Relaxed crystal structures

ZrPd (Pm-3m), relaxed in PBE:
{"group": "Pm-3m", "cell": {"a": 3.352}, "sites": [["Zr", "1a", 0, 0, 0], ["Pd", "1b", 0.5, 0.5, 0.5]]}
